Relaxed structures: F-43m ScPdSb(100) on P4/nmm LaOBr(001)

4 cells of ScPdSb(100) on 5 of LaOBr(001), with [01-1] along [120]; the film is strained by +3.5% and +3.5% in the plane and −3.3% along its normal. The learned potential PET-MAD placed the film on the substrate, for up to three pairs of terminations. DFT then relaxed up to 6 Å on each side of the interface, with the rest of the substrate held and the rest of the film rigid, and the same atoms of each slab alone.

The interface (30 Br, 30 La, 30 O, 28 Pd, 28 Sb and 28 Sc atoms), relaxed in r2SCAN+rVV10:
174
Lattice="4.1433 8.2866 0 -8.2866 4.1433 0 0 0 56" pbc="T T F"
Br -6.216 4.146 6.59
Br -2.073 4.146 6.59
Br 2.07 4.146 6.59
Br -2.073 8.29 6.59
Br 2.07 8.29 6.59
La -4.14 2.072 8.178
La 0.003 2.072 8.178
La -4.14 6.215 8.178
La 0.003 6.215 8.178
La -4.14 10.358 8.178
O -2.067 2.072 9.373
O -8.28 4.145 9.375
O -4.136 4.145 9.375
O 0.007 4.145 9.375
O -6.21 6.216 9.373
O -2.067 6.216 9.373
O 2.076 6.216 9.373
O -4.136 8.289 9.375
O 0.007 8.289 9.375
O -2.067 10.359 9.373
La -6.214 4.146 10.576
La -2.071 4.146 10.576
La 2.073 4.146 10.576
La -2.07 8.289 10.576
La 2.073 8.289 10.576
Br -4.143 2.072 12.067
Br 0 2.072 12.067
Br -4.143 6.215 12.067
Br 0 6.215 12.067
Br -4.143 10.358 12.067
Br -6.215 4.143 14.092
Br -2.072 4.143 14.092
Br 2.072 4.143 14.092
Br -2.072 8.287 14.092
Br 2.072 8.287 14.092
La -4.143 2.072 15.586
La 0 2.072 15.586
La -4.143 6.215 15.586
La 0 6.215 15.586
La -4.143 10.358 15.586
O 0 0 16.78
O -2.072 2.072 16.78
O -4.143 4.143 16.78
O 0 4.143 16.78
O -6.215 6.215 16.78
O -2.072 6.215 16.78
O 2.072 6.215 16.78
O -4.143 8.287 16.78
O 0 8.287 16.78
O -2.072 10.358 16.78
La -6.215 4.143 17.975
La -2.072 4.143 17.975
La 2.072 4.143 17.975
La -2.072 8.287 17.975
La 2.072 8.287 17.975
Br -4.143 2.072 19.468
Br 0 2.072 19.468
Br -4.143 6.215 19.468
Br 0 6.215 19.468
Br -4.143 10.358 19.468
Br -6.215 4.143 21.493
Br -2.072 4.143 21.493
Br 2.072 4.143 21.493
Br -2.072 8.287 21.493
Br 2.072 8.287 21.493
La -4.134 2.074 22.977
La -0.007 2.094 22.994
La -4.145 6.217 22.985
La 0.009 6.191 22.996
La -4.152 10.349 22.979
O -4.144 4.162 24.146
O -2.072 10.355 24.118
O -0.006 0.012 24.174
O -2.066 2.083 24.169
O 0 4.147 24.25
O -6.239 6.226 24.198
O -2.051 6.203 24.201
O 2.071 6.201 24.194
O -4.146 8.269 24.153
O 0.01 8.263 24.17
La -6.213 4.148 25.325
La -2.071 8.277 25.331
La -2.091 4.142 25.418
La -6.2 8.284 25.432
La 2.075 8.288 25.357
Br -4.198 2.111 26.726
Br -4.026 10.287 26.781
Br -4.174 6.219 26.888
Br -0.211 2.038 27.055
Br 0.178 6.28 27.101
Pd -3.258 3.174 29.108
Pd -5.377 9.432 29.07
Sc -1.073 2.121 30.249
Sb -2.208 5.355 30.167
Sc 0.729 6.354 30.238
Sb -6.411 7.252 30.161
Sb -0.273 9.295 30.234
Sb -4.273 11.615 30.227
Sc -3.269 8.363 30.348
Sc -5.387 4.247 30.364
Pd -0.169 4.234 31.765
Pd -4.317 6.304 31.803
Pd 1.88 8.383 31.803
Pd -2.27 10.456 31.842
Sb -1.221 2.172 33.291
Sb -5.359 4.24 33.331
Sc -2.238 5.259 33.284
Sb 0.854 6.303 33.292
Sc -6.4 7.354 33.284
Sb -3.297 8.375 33.329
Sc -0.181 9.407 33.299
Sc -4.346 11.5 33.299
Pd -3.292 3.201 34.829
Pd -7.435 5.273 34.829
Pd -1.22 7.344 34.829
Pd -5.363 9.416 34.829
Sc -1.22 2.165 36.359
Sc -5.363 4.237 36.359
Sb -2.256 5.273 36.359
Sc 0.852 6.309 36.359
Sb -6.399 7.344 36.359
Sc -3.292 8.38 36.359
Sb -0.184 9.416 36.359
Sb -4.327 11.488 36.359
Pd -0.184 4.237 37.889
Pd -4.327 6.309 37.889
Pd 1.887 8.38 37.889
Pd -2.256 10.452 37.889
Sb -1.22 2.165 39.42
Sb -5.363 4.237 39.42
Sc -2.256 5.273 39.42
Sb 0.852 6.309 39.42
Sc -6.399 7.344 39.42
Sb -3.292 8.38 39.42
Sc -0.184 9.416 39.42
Sc -4.327 11.488 39.42
Pd -3.292 3.201 40.95
Pd -7.435 5.273 40.95
Pd -1.22 7.344 40.95
Pd -5.363 9.416 40.95
Sc -1.22 2.165 42.481
Sc -5.363 4.237 42.481
Sb -2.256 5.273 42.481
Sc 0.852 6.309 42.481
Sb -6.399 7.344 42.481
Sc -3.292 8.38 42.481
Sb -0.184 9.416 42.481
Sb -4.327 11.488 42.481
Pd -0.184 4.237 44.011
Pd -4.327 6.309 44.011
Pd 1.887 8.38 44.011
Pd -2.256 10.452 44.011
Sb -1.215 2.169 45.509
Sb -5.361 4.235 45.508
Sc -2.258 5.277 45.544
Sb 0.854 6.307 45.508
Sc -6.392 7.345 45.544
Sb -3.286 8.384 45.509
Sc -0.177 9.416 45.544
Sc -4.33 11.492 45.544
Pd -3.288 3.204 47.019
Pd -7.433 5.276 47.017
Pd -1.218 7.348 47.017
Pd -5.36 9.419 47.019
Sc -1.272 2.046 48.485
Sc -5.293 4.369 48.48
Sc 0.922 6.441 48.48
Sc -3.344 8.261 48.485
Sb -2.373 5.341 48.661
Sb -6.26 7.284 48.662
Sb -0.045 9.355 48.662
Sb -4.445 11.556 48.661
Pd -0.174 4.245 49.527
Pd -2.246 10.46 49.527

The strained slab of F-43m ScPdSb(100) alone (28 Pd, 28 Sb and 28 Sc atoms), relaxed in r2SCAN+rVV10:
84
Lattice="4.1433 8.2866 0 -8.2866 4.1433 0 0 0 33.6" pbc="T T F"
Pd -3.289 3.19 6.628
Pd -5.361 9.406 6.628
Sb -2.187 5.396 7.536
Sb -6.464 7.2 7.537
Sb -0.25 9.271 7.537
Sb -4.258 11.612 7.536
Sc -1.132 2.112 7.713
Sc -5.446 4.269 7.713
Sc 0.769 6.34 7.713
Sc -3.204 8.327 7.713
Pd -0.182 4.226 9.196
Pd -4.325 6.298 9.196
Pd 1.89 8.37 9.196
Pd -2.254 10.441 9.197
Sb -1.221 2.157 10.699
Sb -5.356 4.224 10.699
Sc -2.252 5.264 10.657
Sb 0.859 6.296 10.699
Sc -6.396 7.334 10.657
Sb -3.293 8.372 10.699
Sc -0.181 9.406 10.657
Sc -4.324 11.479 10.657
Pd -3.288 3.192 12.205
Pd -7.431 5.263 12.205
Pd -1.216 7.335 12.205
Pd -5.359 9.407 12.205
Sc -1.216 2.156 13.735
Sc -5.359 4.228 13.735
Sb -2.252 5.263 13.735
Sc 0.856 6.299 13.735
Sb -6.395 7.335 13.735
Sc -3.288 8.371 13.735
Sb -0.18 9.407 13.735
Sb -4.324 11.478 13.735
Pd -0.18 4.228 15.266
Pd -4.324 6.299 15.266
Pd 1.891 8.371 15.266
Pd -2.252 10.443 15.266
Sb -1.216 2.156 16.796
Sb -5.359 4.228 16.796
Sc -2.252 5.263 16.796
Sb 0.856 6.299 16.796
Sc -6.395 7.335 16.796
Sb -3.288 8.371 16.796
Sc -0.18 9.407 16.796
Sc -4.324 11.478 16.796
Pd -3.288 3.192 18.326
Pd -7.431 5.263 18.326
Pd -1.216 7.335 18.326
Pd -5.359 9.407 18.326
Sc -1.216 2.156 19.857
Sc -5.359 4.228 19.857
Sb -2.252 5.263 19.857
Sc 0.856 6.299 19.857
Sb -6.395 7.335 19.857
Sc -3.288 8.371 19.857
Sb -0.18 9.407 19.857
Sb -4.324 11.478 19.857
Pd -0.18 4.228 21.387
Pd -4.324 6.299 21.387
Pd 1.891 8.371 21.387
Pd -2.252 10.443 21.387
Sb -1.211 2.16 22.886
Sb -5.357 4.226 22.884
Sc -2.254 5.268 22.92
Sb 0.858 6.297 22.884
Sc -6.388 7.335 22.92
Sb -3.283 8.375 22.886
Sc -0.173 9.407 22.92
Sc -4.326 11.483 22.92
Pd -3.284 3.195 24.395
Pd -7.429 5.267 24.393
Pd -1.214 7.338 24.393
Pd -5.356 9.41 24.395
Sc -1.268 2.037 25.861
Sc -5.289 4.36 25.856
Sc 0.926 6.431 25.856
Sc -3.34 8.252 25.861
Sb -2.37 5.332 26.037
Sb -6.257 7.274 26.038
Sb -0.042 9.346 26.038
Sb -4.441 11.546 26.037
Pd -0.171 4.235 26.903
Pd -2.242 10.45 26.903
